Relaxed point defects in Be5S4Se (R3m)

Each is one defect in a periodic cell, named by the atoms that it adds and removes. Nearby atoms may have rearranged, and its site needn't be the most stable one. Unless it was free, the lattice is the bulk crystal's, which may come from another functional.

Br in place of one S atom (Be45BrS35Se9, charge -1), loosely relaxed in r2SCAN:
90
Lattice="-5.2229 -9.0463 0 5.2229 -9.0463 0 -1.741 1.0051 14.2662" pbc="T T T"
Be 0.004 -12.06 0.035
Be -1.733 -9.058 0.01
Be 1.741 -9.05 0.01
Be 0.013 -6.033 0.017
Be 3.47 -6.035 0.018
Be -1.742 -3.013 0.038
Be 1.742 -3.044 0.009
Be -0.007 -0.013 0.012
S -1.741 -15.09 2.144
S -3.482 -12.076 2.135
S -5.224 -9.06 2.138
S -1.74 -9.06 2.135
S 1.74 -9.057 2.132
S 0 -6.043 2.143
S 0.003 -12.072 2.151
S -3.48 -6.045 2.195
S -1.744 -3.025 2.154
Be 0.047 -14.109 2.819
Be -1.736 -11.062 2.809
Be 1.739 -11.063 2.813
Be -3.482 -7.999 2.811
Be -0.005 -8.046 2.804
Be 3.484 -8.047 2.804
Be -1.788 -5.062 2.823
Be 1.74 -5.042 2.815
Be -0.004 -2.016 2.814
Se -1.738 -11.072 5.043
Se 1.737 -11.071 5.044
Se -0.001 -8.051 5.038
Se 3.482 -8.052 5.04
Se -0.007 -14.077 5.06
Se -3.479 -8.063 5.054
Se -1.733 -5.034 5.066
Se 1.742 -5.034 5.051
Se 0.003 -2.024 5.051
Be 0.005 -16.085 5.846
Be 3.476 -10.062 5.844
Be -1.741 -13.076 5.876
Be 1.741 -13.08 5.871
Be -3.474 -10.062 5.855
Be -0.002 -10.055 5.853
Be -1.743 -7.043 5.861
Be 1.738 -7.043 5.855
Be 0 -4.031 5.879
S -3.471 -10.067 7.946
S -0.001 -10.055 7.947
S -5.224 -7.043 7.94
S -1.753 -1.017 7.938
S -1.745 -13.072 7.961
S -1.736 -7.046 7.957
S 1.736 -7.044 7.951
S -3.482 -4.026 7.957
S 0.002 -4.031 7.965
Be -5.225 -9.067 8.494
Be -1.747 -15.076 8.641
Be -0.001 -12.069 8.64
Be -3.478 -6.03 8.64
Be -3.499 -12.069 8.712
Be -1.738 -9.047 8.655
Be 1.735 -9.046 8.651
Be -0.001 -6.029 8.672
Be -1.727 -3.023 8.705
S -1.79 -15.129 10.729
S 0 -11.98 10.732
Br -5.224 -9.104 10.748
S -3.432 -6.082 10.727
S -3.489 -12.079 10.766
S -1.733 -9.047 10.778
S 1.731 -9.047 10.775
S 0 -6.031 10.784
S -1.736 -3.031 10.761
Be 0 -3.962 11.433
Be -3.343 -10.208 11.497
Be 0.001 -10.04 11.474
Be -1.728 -7.037 11.474
Be 1.729 -7.038 11.475
Be -1.88 -1.16 11.496
Be -1.172 -13.384 11.704
Be -4.044 -4.334 11.701
Be -5.222 -6.222 11.753
Be 0.001 -14.06 13.594
S -1.799 -13.026 13.64
S -3.476 -10.063 13.588
S 0.001 -10.049 13.586
S -5.224 -7.109 13.61
S -1.742 -7.038 13.582
S 1.74 -7.04 13.583
S -3.425 -3.977 13.639
S 0 -4.029 13.576
S -1.747 -1.017 13.589

Br in place of one S atom (Be45BrS35Se9, atomic moments summing to 0.4 μB), loosely relaxed in r2SCAN:
90
Lattice="-5.2229 -9.0463 0 5.2229 -9.0463 0 -1.741 1.0051 14.2662" pbc="T T T"
Be -1.738 -15.069 0.016
Be 0.004 -12.069 0.028
Be -1.736 -9.049 0.012
Be 1.742 -9.048 0.011
Be -0.001 -6.022 0.015
Be -1.741 -3.022 0.03
Be 1.743 -3.032 0.01
Be -0.004 -0.004 0.014
S -1.74 -15.083 2.138
S -3.481 -12.068 2.13
S 0.003 -12.065 2.141
S -5.224 -9.053 2.135
S -1.738 -9.052 2.133
S 1.741 -9.051 2.133
S -3.48 -6.026 2.122
S 0.001 -6.035 2.137
S -1.741 -3.018 2.144
Be 0.012 -14.078 2.807
Be -1.739 -11.056 2.807
Be 1.74 -11.055 2.813
Be -3.481 -8.025 2.796
Be 0.001 -8.041 2.809
Be 3.482 -8.042 2.809
Be -1.751 -5.03 2.812
Be 1.741 -5.029 2.813
Be 0 -2.011 2.811
Se 0.002 -14.073 5.045
Se -1.735 -11.063 5.039
Se 1.737 -11.062 5.043
Se -3.479 -8.042 5.038
Se 0.002 -8.042 5.042
Se 3.482 -8.043 5.045
Se 1.742 -5.026 5.05
Se 0.003 -2.015 5.046
Se -1.738 -5.027 5.051
Be 0.003 -16.077 5.847
Be -3.473 -10.052 5.837
Be 3.476 -10.054 5.839
Be -1.738 -13.066 5.86
Be 1.742 -13.067 5.86
Be 0 -10.046 5.853
Be -1.739 -7.033 5.856
Be 1.739 -7.033 5.857
Be 0.001 -4.02 5.867
S -3.469 -10.061 7.942
S -1.754 -1.014 7.943
S -1.737 -13.066 7.958
S 0 -10.047 7.951
S -5.223 -7.034 7.953
S -1.739 -7.034 7.957
S 1.738 -7.034 7.957
S -3.486 -4.02 7.958
S 0.001 -4.018 7.97
Be -5.224 -9.059 8.478
Be -1.734 -9.036 8.649
Be 1.732 -9.036 8.649
Be -1.748 -15.071 8.653
Be -3.477 -12.068 8.667
Be 0 -12.05 8.66
Be -3.476 -6.025 8.653
Be -0.002 -6.026 8.664
Be -1.747 -3.021 8.666
S -1.784 -15.065 10.762
S -3.457 -12.081 10.786
S 0.001 -12.028 10.771
Br -5.223 -9.099 10.76
S -1.731 -9.038 10.776
S 1.73 -9.038 10.775
S -3.44 -6.015 10.762
S 0 -6.027 10.785
S -1.763 -3.033 10.785
Be -1.671 -13.109 11.506
Be -3.328 -10.159 11.522
Be 0.001 -10.05 11.474
Be -1.738 -7.027 11.484
Be 1.738 -7.029 11.485
Be -3.547 -4.061 11.505
Be 0.002 -4.018 11.478
Be -1.894 -1.113 11.523
Be -5.223 -6.201 11.772
S -1.761 -13.045 13.602
S -3.475 -10.054 13.59
S 0 -10.047 13.584
S -5.225 -7.053 13.628
S -1.742 -7.032 13.585
S 1.74 -7.034 13.585
S -3.462 -3.996 13.601
S 0 -4.023 13.581
S -1.747 -1.009 13.592
Be 0.001 -14.069 14.193

Br in place of one S atom (Be95BrS75Se19, charge +1), relaxed in r2SCAN:
190
Lattice="-13.9276 -6.0308 0 -12.1867 9.0463 0 -6.9638 2.0103 -14.2662" pbc="T T T"
Be -22.625 -1.012 -14.246
Be -19.157 -1.011 -14.246
Be -15.677 -1.011 -14.244
Be -27.854 2.038 -14.231
Be -24.373 2.019 -14.244
Be -20.9 2.006 -14.246
Be -17.435 1.994 -14.229
Be -13.928 1.985 -14.241
Be -10.421 1.994 -14.232
Be -29.596 5.033 -14.246
Be -26.112 5.034 -14.245
Be -22.632 5.024 -14.247
Be -19.158 5.019 -14.244
Be -15.688 5.035 -14.241
Be -12.166 5.036 -14.242
Be -24.366 8.034 -14.246
Be -20.884 8.033 -14.247
Be -17.408 8.048 -14.246
Be -19.142 11.051 -14.247
S -22.632 -1.008 -12.132
S -19.153 -1.008 -12.13
S -15.671 -1.009 -12.129
S -27.855 2.012 -12.126
S -24.374 2.009 -12.129
S -20.894 2.009 -12.131
S -17.415 2.004 -12.123
S -13.928 2.005 -12.132
S -10.443 2.005 -12.126
S -6.963 2.007 -12.13
S -29.596 5.025 -12.131
S -26.115 5.025 -12.128
S -22.633 5.023 -12.13
S -19.152 5.022 -12.129
S -15.672 5.024 -12.133
S -12.186 5.024 -12.133
S -24.375 8.037 -12.132
S -20.892 8.037 -12.131
S -17.41 8.04 -12.132
Be -19.15 -3.017 -11.455
Be -20.892 0.001 -11.454
Be -10.447 -0.008 -11.452
Be -8.702 3.014 -11.453
Be -19.153 9.042 -11.455
Be -15.67 9.047 -11.452
Be -24.369 0 -11.447
Be -17.413 -0.008 -11.445
Be -13.929 -0.009 -11.447
Be -26.112 3.017 -11.445
Be -22.633 3.015 -11.447
Be -19.156 3.013 -11.444
Be -15.672 3.012 -11.447
Be -12.186 3.012 -11.448
Be -27.856 6.027 -11.446
Be -24.373 6.027 -11.447
Be -20.894 6.028 -11.447
Be -17.416 6.031 -11.447
Be -13.929 6.031 -11.448
Se -19.149 -3.014 -9.221
Se -15.667 -3.015 -9.213
Se -24.374 0.001 -9.215
Se -20.892 0.008 -9.223
Se -17.409 -0.001 -9.213
Se -13.929 0 -9.216
Se -10.452 -0.005 -9.222
Se -26.112 3.015 -9.214
Se -22.632 3.018 -9.215
Se -19.15 3.018 -9.214
Se -15.668 3.016 -9.218
Se -12.188 3.016 -9.217
Se -8.705 3.017 -9.221
Se -24.374 6.031 -9.215
Se -20.892 6.029 -9.214
Se -17.409 6.03 -9.216
Se -13.927 6.029 -9.218
Se -19.15 9.045 -9.221
Se -15.663 9.043 -9.222
Be -20.891 -1.999 -8.43
Be -17.408 -2.01 -8.402
Be -13.927 -2.01 -8.398
Be -22.635 1.008 -8.403
Be -19.149 1.007 -8.403
Be -15.669 1.005 -8.398
Be -12.19 1.005 -8.403
Be -8.714 0.999 -8.431
Be -5.215 1 -8.43
Be -27.852 4.021 -8.402
Be -24.373 4.021 -8.398
Be -20.892 4.019 -8.397
Be -17.409 4.02 -8.398
Be -13.929 4.02 -8.398
Be -10.448 4.022 -8.403
Be -22.634 7.032 -8.402
Be -19.152 7.033 -8.404
Be -15.668 7.033 -8.403
Be -12.188 7.036 -8.398
S -20.891 -1.995 -6.315
S -17.408 -2.008 -6.295
S -13.927 -2.008 -6.297
S -10.447 -2.012 -6.299
S -22.633 1.008 -6.3
S -19.15 1.008 -6.3
S -15.668 1.005 -6.298
S -12.189 1.005 -6.301
S -8.717 0.998 -6.316
S -5.211 0.998 -6.314
S -27.853 4.02 -6.3
S -24.373 4.021 -6.298
S -20.891 4.02 -6.296
S -17.409 4.021 -6.298
S -13.927 4.021 -6.298
S -10.448 4.022 -6.296
S -19.15 7.033 -6.296
S -15.667 7.035 -6.301
S -12.188 7.036 -6.297
Be -6.965 2.011 -5.858
Be -17.393 -4.015 -5.617
Be -13.924 -4.018 -5.603
Be -19.138 -0.992 -5.616
Be -15.662 -1 -5.6
Be -12.189 -1.006 -5.602
Be -8.709 -1.022 -5.618
Be -24.377 2.014 -5.603
Be -20.892 2.013 -5.602
Be -17.407 2.013 -5.602
Be -13.932 2.012 -5.602
Be -10.463 2.016 -5.618
Be -22.633 5.022 -5.602
Be -19.15 5.018 -5.6
Be -15.668 5.022 -5.602
Be -12.194 5.03 -5.6
Be -8.718 5.039 -5.617
Be -17.406 8.025 -5.618
Be -13.926 8.041 -5.602
S -17.383 -4.019 -3.484
S -13.92 -4.019 -3.482
S -19.137 -0.982 -3.484
S -15.671 -1.004 -3.478
S -12.192 -1.008 -3.48
S -8.715 -1.026 -3.485
S -5.209 -1.026 -3.484
S -24.375 2.017 -3.481
S -20.89 2.02 -3.48
S -17.407 2.021 -3.481
S -13.935 2.007 -3.48
S -10.47 2.011 -3.485
Br -6.963 2.012 -3.487
S -22.634 5.021 -3.481
S -19.147 5.03 -3.478
S -15.659 5.021 -3.48
S -12.182 5.023 -3.477
S -8.716 5.048 -3.484
S -13.919 8.038 -3.48
Be -15.634 -5.035 -2.783
Be -17.396 -2.002 -2.771
Be -13.931 -2.013 -2.785
Be -10.469 -2.033 -2.782
Be -6.963 -2.024 -2.771
Be -22.639 1.04 -2.783
Be -19.141 1.04 -2.782
Be -15.674 1.008 -2.784
Be -12.218 0.995 -2.782
Be -24.372 4.022 -2.786
Be -20.891 4.028 -2.784
Be -17.403 4.026 -2.784
Be -13.924 4.014 -2.784
Be -10.456 4.028 -2.771
Be -15.641 7.013 -2.783
Be -12.179 7.034 -2.785
Be -8.918 0.882 -2.709
Be -5.005 0.881 -2.708
Be -6.963 4.268 -2.709
S -12.186 -5.027 -0.681
S -17.404 -2.008 -0.677
S -13.93 -2.013 -0.681
S -10.453 -2.016 -0.679
S -6.964 -2.019 -0.677
S -22.631 1.013 -0.68
S -19.151 1.014 -0.679
S -15.672 1.004 -0.68
S -12.194 0.998 -0.679
S -8.716 0.997 -0.663
S -5.212 0.997 -0.663
S -1.733 0.999 -0.68
S -20.891 4.022 -0.68
S -17.407 4.021 -0.681
S -13.926 4.016 -0.68
S -10.451 4.022 -0.677
S -6.964 4.032 -0.663
S -15.66 7.03 -0.68
S -12.184 7.033 -0.68

Br in place of one S atom (Be45BrS35Se9, charge -1), loosely relaxed in HSE06:
90
Lattice="-5.2229 -9.0463 0 5.2229 -9.0463 0 -1.741 1.0051 14.2662" pbc="T T T"
Be 0.003 -12.06 0.031
Be -1.731 -9.06 0.007
Be 1.741 -9.051 0.01
Be 0.015 -6.035 0.017
Be 3.467 -6.036 0.016
Be -1.741 -3.012 0.034
Be 1.742 -3.046 0.005
Be -0.01 -0.016 0.008
S -1.739 -15.091 2.141
S -3.481 -12.076 2.13
S 0.004 -12.075 2.145
S -5.222 -9.059 2.132
S -1.741 -9.06 2.132
S 1.74 -9.058 2.131
S -0.002 -6.044 2.143
S -1.745 -3.028 2.149
S -3.481 -6.046 2.195
Be 0.046 -14.108 2.823
Be -1.735 -11.063 2.808
Be 1.739 -11.065 2.812
Be -3.481 -8.001 2.815
Be -0.005 -8.047 2.805
Be 3.484 -8.048 2.802
Be -1.788 -5.062 2.827
Be 1.741 -5.043 2.812
Be -0.005 -2.016 2.81
Se -1.738 -11.074 5.045
Se 1.738 -11.073 5.046
Se -0.001 -8.051 5.043
Se 3.481 -8.05 5.04
Se 0.003 -2.029 5.048
Se -0.006 -14.077 5.065
Se -3.478 -8.061 5.059
Se -1.733 -5.032 5.07
Se 1.742 -5.034 5.052
Be 3.477 -10.06 5.842
Be 0.004 -16.085 5.852
Be -1.741 -13.076 5.882
Be 1.741 -13.08 5.879
Be -3.476 -10.062 5.853
Be -0.001 -10.056 5.856
Be -1.743 -7.041 5.866
Be 1.739 -7.042 5.86
Be 0.001 -4.032 5.883
S -3.471 -10.067 7.941
S -5.225 -7.047 7.947
S -1.753 -1.016 7.932
S -1.75 -13.067 7.968
S -0.002 -10.055 7.951
S -1.737 -7.046 7.964
S 1.736 -7.045 7.958
S -3.477 -4.021 7.967
S 0.002 -4.029 7.968
Be -5.224 -9.07 8.503
Be -1.746 -15.074 8.64
Be -0.002 -12.069 8.64
Be -3.48 -6.028 8.639
Be -3.503 -12.062 8.716
Be -1.741 -9.048 8.654
Be 1.737 -9.047 8.65
Be -0.002 -6.027 8.669
Be -1.722 -3.015 8.709
S -1.792 -15.127 10.73
S 0.002 -11.982 10.734
S -3.43 -6.078 10.728
S -3.478 -12.086 10.769
Br -5.224 -9.075 10.752
S -1.733 -9.05 10.778
S 1.733 -9.049 10.774
S 0 -6.023 10.782
S -1.746 -3.039 10.764
Be 0 -3.953 11.426
Be -3.354 -10.205 11.486
Be 0.001 -10.04 11.474
Be -1.725 -7.038 11.473
Be 1.725 -7.039 11.473
Be -1.868 -1.158 11.485
Be -1.165 -13.39 11.706
Be -4.053 -4.342 11.705
Be -5.222 -6.227 11.751
Be 0.001 -14.064 13.592
S -1.798 -13.029 13.637
S -3.477 -10.064 13.581
S 0 -10.049 13.587
S -5.225 -7.11 13.61
S -1.741 -7.038 13.58
S 1.739 -7.039 13.581
S -3.425 -3.98 13.637
S -0.001 -4.03 13.569
S -1.745 -1.019 13.581
